Relaxed structures: Cmcm Pd3Te2(110) on Pmn21 AgCd2GaS4(010)

1 cell of Pd3Te2(110) on 1 of AgCd2GaS4(010), with [1-10] along [001]; the film is strained by +2.1% and −0.4% in the plane and −1.2% along its normal. The learned potential PET-MAD placed the film on the substrate, for up to three pairs of terminations. DFT then relaxed up to 6 Å on each side of the interface, with the rest of the substrate held and the rest of the film rigid, and the same atoms of each slab alone.

The interface (8 Ag, 16 Cd, 8 Ga, 24 Pd, 32 S and 16 Te atoms), relaxed in r2SCAN+rVV10:
104
Lattice="6.6091 0 0 0 8.1352 0 0 0 53.76" pbc="T T F"
S 6.037 2.192 6.715
S 6.035 5.959 6.726
Cd 3.757 2.042 7.491
Cd 3.752 6.091 7.499
Ga 0.026 4.073 7.795
S 2.34 4.066 7.769
Ag 6.53 0.011 7.92
S 2.523 0.002 8.23
S 5.902 4.068 10.018
Ag 3.346 4.065 10.129
Ga 3.315 0 10.368
S 5.591 0 10.35
S 2.567 1.896 11.347
S 2.567 6.239 11.347
Cd 0.03 2.056 11.355
Cd 0.03 6.079 11.355
Cd 3.335 2.011 13.77
S 5.872 2.171 13.778
S 5.872 5.964 13.778
Cd 3.335 6.124 13.77
Ga 0.011 4.068 14.8
S 2.287 4.068 14.787
Ag 0.008 0 14.901
S 2.542 0 15.085
S 5.847 4.068 16.942
Ag 3.312 4.068 17.126
Ga 3.316 0 17.228
S 5.591 0 17.24
S 2.567 1.896 18.25
S 2.567 6.239 18.25
Cd 0.03 2.056 18.257
Cd 0.03 6.079 18.257
Cd 3.335 2.011 20.672
S 5.872 2.171 20.68
S 5.872 5.964 20.68
Cd 3.335 6.124 20.672
Ga 0.011 4.068 21.702
S 2.287 4.068 21.69
Ag 0.008 0 21.804
S 2.542 0 21.988
S 5.847 4.068 23.844
Ag 3.312 4.068 24.029
Ga 3.316 0 24.13
S 5.591 0 24.142
S 2.567 1.896 25.152
Cd 0.03 2.056 25.16
Cd 0.03 6.079 25.16
S 2.567 6.239 25.152
Cd 3.389 2.037 27.535
Cd 3.389 6.093 27.535
S 5.898 2.169 27.619
S 5.898 5.959 27.619
S 2.267 4.065 28.514
Ga 6.593 4.064 28.691
S 2.488 8.133 28.655
Ag 6.55 8.132 28.867
Ag 3.246 4.064 30.804
S 5.796 4.064 30.85
Ga 3.155 8.132 30.818
S 5.4 8.131 31.128
S 2.168 1.843 31.631
S 2.168 6.285 31.631
Cd 6.251 2.048 32.448
Cd 6.251 6.079 32.448
Te 3.342 4.064 33.67
Pd 2.098 1.596 34.018
Pd 2.098 6.532 34.018
Pd 0.773 4.064 34.462
Pd 6.434 8.132 34.563
Pd 5.028 2.526 35.031
Pd 5.028 5.602 35.031
Te 3.907 8.132 35.179
Te 0.804 1.993 36.3
Te 0.804 6.136 36.3
Te 4.225 4.065 37.193
Pd 3.341 1.465 37.447
Pd 3.34 6.663 37.447
Pd 1.66 4.064 37.923
Pd 0.945 8.132 38.195
Pd 5.923 2.565 38.683
Pd 5.925 5.563 38.684
Te 5.001 8.132 38.959
Te 1.868 2.032 39.911
Te 1.864 6.096 39.912
Te 5.34 4.064 40.863
Pd 4.418 1.499 41.136
Pd 4.417 6.629 41.14
Pd 2.813 4.064 41.625
Pd 2.047 8.132 41.858
Pd 0.446 2.584 42.388
Pd 0.449 5.543 42.389
Te 6.097 8.13 42.71
Te 3.002 2.006 43.513
Te 3.001 6.124 43.513
Te 6.391 4.063 44.616
Pd 5.421 1.467 44.972
Pd 5.42 6.669 44.983
Pd 3.784 4.065 45.264
Pd 2.994 8.13 45.63
Pd 1.465 2.418 45.803
Pd 1.462 5.719 45.792
Te 0.448 0.001 46.579
Te 3.785 2.103 47.074
Te 3.78 6.021 47.076

The slab of Pmn21 AgCd2GaS4(010) alone (8 Ag, 16 Cd, 8 Ga and 32 S atoms), relaxed in r2SCAN+rVV10:
64
Lattice="6.6091 0 0 0 8.1352 0 0 0 40.32" pbc="T T F"
S 6.037 2.192 7.411
S 6.035 5.959 7.421
Cd 3.757 2.042 8.186
Cd 3.752 6.091 8.194
Ga 0.026 4.073 8.49
S 2.34 4.066 8.464
Ag 6.53 0.011 8.616
S 2.523 0.002 8.925
S 5.902 4.068 10.713
Ag 3.346 4.065 10.824
S 5.591 0 11.045
Ga 3.315 0 11.063
S 2.567 1.896 12.042
Cd 0.03 2.056 12.05
Cd 0.03 6.079 12.05
S 2.567 6.239 12.042
Cd 3.335 2.011 14.465
S 5.872 2.171 14.473
S 5.872 5.964 14.473
Cd 3.335 6.124 14.465
Ga 0.011 4.068 15.495
S 2.287 4.068 15.482
Ag 0.008 0 15.596
S 2.542 0 15.78
S 5.847 4.068 17.637
Ag 3.312 4.068 17.821
Ga 3.316 0 17.923
S 5.591 0 17.935
S 2.567 1.896 18.945
S 2.567 6.239 18.945
Cd 0.03 2.056 18.952
Cd 0.03 6.079 18.952
Cd 3.335 2.011 21.368
S 5.872 2.171 21.375
S 5.872 5.964 21.375
Cd 3.335 6.124 21.368
Ga 0.011 4.068 22.397
S 2.287 4.068 22.385
Ag 0.008 0 22.499
S 2.542 0 22.683
S 5.847 4.068 24.54
Ag 3.312 4.068 24.724
Ga 3.316 0 24.825
S 5.591 0 24.837
S 2.567 1.896 25.847
S 2.567 6.239 25.847
Cd 0.03 2.056 25.855
Cd 0.03 6.079 25.855
Cd 3.293 1.991 28.287
S 5.842 2.128 28.262
S 5.841 6.002 28.262
Cd 3.292 6.14 28.287
Ga 6.566 4.065 29.209
S 2.24 4.066 29.262
Ag 6.605 8.132 29.534
S 2.547 8.133 29.639
S 5.771 4.064 31.358
Ag 3.178 4.057 31.705
Ga 3.277 8.129 31.854
S 5.588 8.131 31.889
Cd 0.395 2.028 32.105
Cd 0.394 6.1 32.106
S 2.665 1.886 32.915
S 2.667 6.234 32.91

The strained slab of Cmcm Pd3Te2(110) alone (24 Pd and 16 Te atoms), relaxed in r2SCAN+rVV10:
40
Lattice="6.6091 0 0 0 8.1352 0 0 0 26.88" pbc="T T F"
Te 3.311 4.059 6.606
Pd 2.388 1.696 7.506
Pd 2.388 6.423 7.503
Pd 0.864 4.061 7.742
Pd 0.11 8.13 7.941
Pd 5.031 5.515 8.247
Pd 5.031 2.607 8.25
Te 4.124 8.127 8.366
Te 0.745 2.056 9.502
Te 0.745 6.07 9.5
Te 4.237 4.064 10.38
Pd 3.304 1.473 10.644
Pd 3.304 6.654 10.647
Pd 1.675 4.064 11.178
Pd 0.887 8.131 11.382
Pd 5.908 2.566 11.88
Pd 5.91 5.564 11.881
Te 4.986 8.133 12.155
Te 1.853 2.033 13.108
Te 1.849 6.097 13.108
Te 5.326 4.065 14.06
Pd 4.403 1.5 14.333
Pd 4.402 6.63 14.337
Pd 2.798 4.065 14.822
Pd 2.032 8.133 15.055
Pd 0.431 2.585 15.585
Pd 0.434 5.544 15.586
Te 6.082 8.132 15.907
Te 2.987 2.007 16.71
Te 2.986 6.125 16.709
Te 6.377 4.064 17.813
Pd 5.407 1.468 18.169
Pd 5.405 6.67 18.179
Pd 3.769 4.066 18.46
Pd 2.98 8.131 18.826
Pd 1.45 2.419 19
Pd 1.447 5.72 18.989
Te 0.433 0.002 19.776
Te 3.77 2.104 20.271
Te 3.765 6.022 20.273

The interface (8 Ag, 16 Cd, 8 Ga, 24 Pd, 32 S and 16 Te atoms), relaxed in r2SCAN+rVV10:
104
Lattice="6.6091 0 0 0 8.1352 0 0 0 56" pbc="T T F"
S 6.037 2.192 7.403
S 6.035 5.959 7.414
Cd 3.757 2.042 8.178
Cd 3.752 6.091 8.186
Ga 0.026 4.073 8.482
S 2.34 4.066 8.456
Ag 6.53 0.011 8.607
S 2.523 0.002 8.917
S 5.902 4.068 10.705
Ag 3.346 4.065 10.816
S 5.591 0 11.037
Ga 3.315 0 11.055
S 2.567 1.896 12.034
Cd 0.03 2.056 12.042
Cd 0.03 6.079 12.042
S 2.567 6.239 12.034
Cd 3.335 2.011 14.457
S 5.872 2.171 14.465
S 5.872 5.964 14.465
Cd 3.335 6.124 14.457
Ga 0.011 4.068 15.487
S 2.287 4.068 15.474
Ag 0.008 0 15.588
S 2.542 0 15.773
S 5.847 4.068 17.629
Ag 3.312 4.068 17.813
Ga 3.316 0 17.915
S 5.591 0 17.927
S 2.567 1.896 18.937
Cd 0.03 2.056 18.945
Cd 0.03 6.079 18.945
S 2.567 6.239 18.937
Cd 3.335 2.011 21.36
S 5.872 2.171 21.367
S 5.872 5.964 21.367
Cd 3.335 6.124 21.36
Ga 0.011 4.068 22.389
S 2.287 4.068 22.377
Ag 0.008 0 22.491
S 2.542 0 22.675
S 5.847 4.068 24.532
Ag 3.312 4.068 24.716
Ga 3.316 0 24.817
S 5.591 0 24.829
S 2.567 1.896 25.839
Cd 0.03 2.056 25.847
Cd 0.03 6.079 25.847
S 2.567 6.239 25.839
Cd 3.325 6.081 28.249
S 5.856 6.067 28.223
Cd 3.295 1.974 28.295
S 5.846 2.204 28.284
Ga 6.587 4.171 29.22
S 2.26 4.059 29.291
Ag 6.551 0.053 29.535
S 2.499 8.061 29.575
S 5.802 4.254 31.336
Ag 3.259 4.327 31.672
Ga 3.193 8.077 31.758
S 5.485 7.94 31.861
Cd 0.024 2.003 32.047
S 2.493 1.985 32.486
S 2.461 6.312 33.032
Cd 6.495 6.03 33.27
Te 5.529 3.147 34.592
Te 2.118 1.103 35.24
Pd 3.2 6.739 35.378
Pd 3.192 3.712 35.686
Pd 5.625 5.448 35.838
Pd 4.559 1.156 36.163
Pd 0.445 2.623 36.721
Pd 0.411 7.801 36.71
Te 1.431 5.264 36.818
Te 4.53 7.133 37.704
Te 4.577 3.167 38.1
Te 1.153 1.13 38.845
Pd 2.042 3.749 39.092
Pd 2.064 6.674 39.117
Pd 3.71 1.06 39.547
Pd 4.441 5.239 39.873
Pd 6.042 2.63 40.33
Pd 6.044 7.766 40.33
Te 0.357 5.198 40.605
Te 3.494 3.162 41.558
Te 3.49 7.233 41.558
Te 0.017 1.13 42.51
Pd 0.941 3.695 42.787
Pd 0.94 6.7 42.783
Pd 2.545 1.13 43.272
Pd 3.348 5.168 43.472
Pd 4.925 2.583 44.042
Pd 4.947 7.789 44.039
Te 5.881 5.202 44.311
Te 2.405 7.184 45.082
Te 2.335 3.187 45.251
Te 5.71 1.095 46.279
Pd 6.584 3.69 46.471
Pd 6.605 6.571 46.552
Pd 1.692 1.103 46.834
Pd 2.41 5.143 47.115
Pd 3.983 2.738 47.234
Pd 3.986 7.551 47.335
Te 4.905 5.09 48.131
Te 1.672 7.248 48.616

The strained slab of Cmcm Pd3Te2(110) alone (24 Pd and 16 Te atoms), relaxed in r2SCAN+rVV10:
40
Lattice="6.6091 0 0 0 8.1352 0 0 0 28" pbc="T T F"
Te 5.309 3.26 6.971
Te 2.034 1.114 7.408
Pd 2.994 3.539 8.229
Pd 2.961 6.947 8.357
Pd 4.518 1.172 8.461
Pd 5.29 5.276 8.697
Pd 0.349 2.563 8.999
Pd 0.334 7.818 9.083
Te 1.265 5.233 9.248
Te 4.622 7.313 10.335
Te 4.546 3.201 10.513
Te 1.119 1.203 11.24
Pd 2.011 3.799 11.5
Pd 2.055 6.726 11.508
Pd 3.651 1.154 12.072
Pd 4.443 5.269 12.333
Pd 6.045 2.69 12.773
Pd 6.047 7.826 12.772
Te 0.36 5.258 13.047
Te 3.497 3.222 14.001
Te 3.493 7.293 14
Te 0.02 1.19 14.952
Pd 0.943 3.755 15.229
Pd 0.943 6.76 15.226
Pd 2.548 1.19 15.714
Pd 3.351 5.228 15.914
Pd 4.928 2.643 16.484
Pd 4.95 7.849 16.482
Te 5.884 5.262 16.753
Te 2.409 7.244 17.525
Te 2.338 3.247 17.694
Te 5.713 1.155 18.721
Pd 6.587 3.75 18.913
Pd 6.608 6.631 18.995
Pd 1.695 1.163 19.277
Pd 2.413 5.203 19.558
Pd 3.986 2.798 19.677
Pd 3.989 7.611 19.778
Te 4.908 5.15 20.573
Te 1.675 7.308 21.059

The interface (8 Ag, 16 Cd, 8 Ga, 24 Pd, 32 S and 16 Te atoms), relaxed in r2SCAN+rVV10:
104
Lattice="6.6091 0 0 0 8.1352 0 0 0 56" pbc="T T F"
S 6.037 2.192 7.396
S 6.035 5.959 7.407
Cd 3.757 2.042 8.171
Cd 3.752 6.091 8.179
S 2.34 4.066 8.45
Ga 0.026 4.073 8.475
Ag 6.53 0.011 8.601
S 2.523 0.002 8.91
S 5.902 4.068 10.698
Ag 3.346 4.065 10.81
Ga 3.315 0 11.048
S 5.591 0 11.03
S 2.567 1.896 12.028
Cd 0.03 2.056 12.035
Cd 0.03 6.079 12.035
S 2.567 6.239 12.028
Cd 3.335 2.011 14.451
S 5.872 2.171 14.458
S 5.872 5.964 14.458
Cd 3.335 6.124 14.451
Ga 0.011 4.068 15.48
S 2.287 4.068 15.468
Ag 0.008 0 15.582
S 2.542 0 15.766
S 5.847 4.068 17.623
Ag 3.312 4.068 17.806
Ga 3.316 0 17.908
S 5.591 0 17.92
S 2.567 1.896 18.93
Cd 0.03 2.056 18.938
Cd 0.03 6.079 18.938
S 2.567 6.239 18.93
Cd 3.335 2.011 21.353
S 5.872 2.171 21.361
S 5.872 5.964 21.361
Cd 3.335 6.124 21.353
Ga 0.011 4.068 22.383
S 2.287 4.068 22.37
Ag 0.008 0 22.484
S 2.542 0 22.668
S 5.847 4.068 24.525
Ag 3.312 4.068 24.709
Ga 3.316 0 24.81
S 5.591 0 24.823
S 2.567 1.896 25.832
Cd 0.03 2.056 25.84
Cd 0.03 6.079 25.84
S 2.567 6.239 25.832
S 5.839 2.174 28.229
S 5.839 5.949 28.229
Cd 3.289 2.019 28.285
Cd 3.29 6.105 28.283
Ga 6.602 4.062 29.244
Ag 0.032 8.13 29.266
S 2.274 4.063 29.389
S 2.546 8.129 29.62
S 5.772 4.059 31.369
S 5.599 8.125 31.602
Ga 3.316 8.126 31.796
Ag 3.192 4.06 31.895
Cd 0.241 2.024 32.384
Cd 0.241 6.094 32.388
S 2.634 1.811 32.969
S 2.634 6.306 32.974
Te 5.524 2.029 35.014
Te 5.525 6.049 35.015
Te 2.005 4.043 35.58
Pd 3.032 1.525 35.848
Pd 3.032 6.563 35.836
Pd 4.54 4.038 36.447
Pd 5.383 8.107 36.697
Pd 0.427 2.56 37.14
Pd 0.425 5.514 37.143
Te 1.383 8.105 37.291
Te 4.419 2.005 38.418
Te 4.417 6.072 38.415
Te 0.99 4.038 39.349
Pd 1.906 1.42 39.542
Pd 1.906 6.655 39.544
Pd 3.502 4.037 40.102
Pd 4.268 8.105 40.335
Pd 5.874 2.538 40.821
Pd 5.872 5.537 40.822
Te 0.187 8.105 41.096
Te 3.319 2.005 42.049
Te 3.323 6.069 42.05
Te 6.456 4.037 43.001
Pd 0.769 1.472 43.274
Pd 0.77 6.602 43.278
Pd 2.37 4.037 43.776
Pd 3.158 8.103 43.992
Pd 4.764 2.58 44.514
Pd 4.761 5.491 44.517
Te 5.709 8.104 44.768
Te 2.18 1.967 45.677
Te 2.177 6.102 45.676
Te 5.588 4.034 46.775
Pd 6.476 1.41 46.929
Pd 6.476 6.661 46.929
Pd 1.573 4.034 47.181
Pd 2.319 8.102 47.397
Pd 3.856 2.336 47.626
Pd 3.853 5.729 47.622
Te 4.742 8.1 48.542

The strained slab of Cmcm Pd3Te2(110) alone (24 Pd and 16 Te atoms), relaxed in r2SCAN+rVV10:
40
Lattice="6.6091 0 0 0 8.1352 0 0 0 26.88" pbc="T T F"
Te 5.33 1.921 6.644
Te 5.331 6.13 6.644
Te 1.942 4.025 7.134
Pd 2.976 1.655 7.916
Pd 2.976 6.396 7.914
Pd 4.485 4.026 7.996
Pd 5.258 8.094 8.437
Pd 0.313 2.566 8.745
Pd 0.314 5.483 8.744
Te 1.259 8.092 9.002
Te 4.474 2.014 10.207
Te 4.473 6.04 10.207
Te 1.018 4.028 10.998
Pd 1.933 1.413 11.221
Pd 1.933 6.642 11.224
Pd 3.552 4.027 11.829
Pd 4.318 8.095 12.062
Pd 5.924 2.528 12.547
Pd 5.922 5.527 12.548
Te 0.237 8.095 12.823
Te 3.37 1.995 13.776
Te 3.374 6.059 13.776
Te 6.506 4.027 14.728
Pd 0.82 1.462 15.001
Pd 0.821 6.592 15.005
Pd 2.421 4.027 15.503
Pd 3.208 8.093 15.719
Pd 4.815 2.57 16.24
Pd 4.812 5.481 16.244
Te 5.759 8.094 16.494
Te 2.23 1.957 17.404
Te 2.228 6.092 17.402
Te 5.639 4.024 18.502
Pd 6.526 1.4 18.655
Pd 6.526 6.651 18.655
Pd 1.623 4.024 18.908
Pd 2.369 8.092 19.123
Pd 3.903 5.719 19.349
Pd 3.906 2.326 19.353
Te 4.792 8.09 20.268
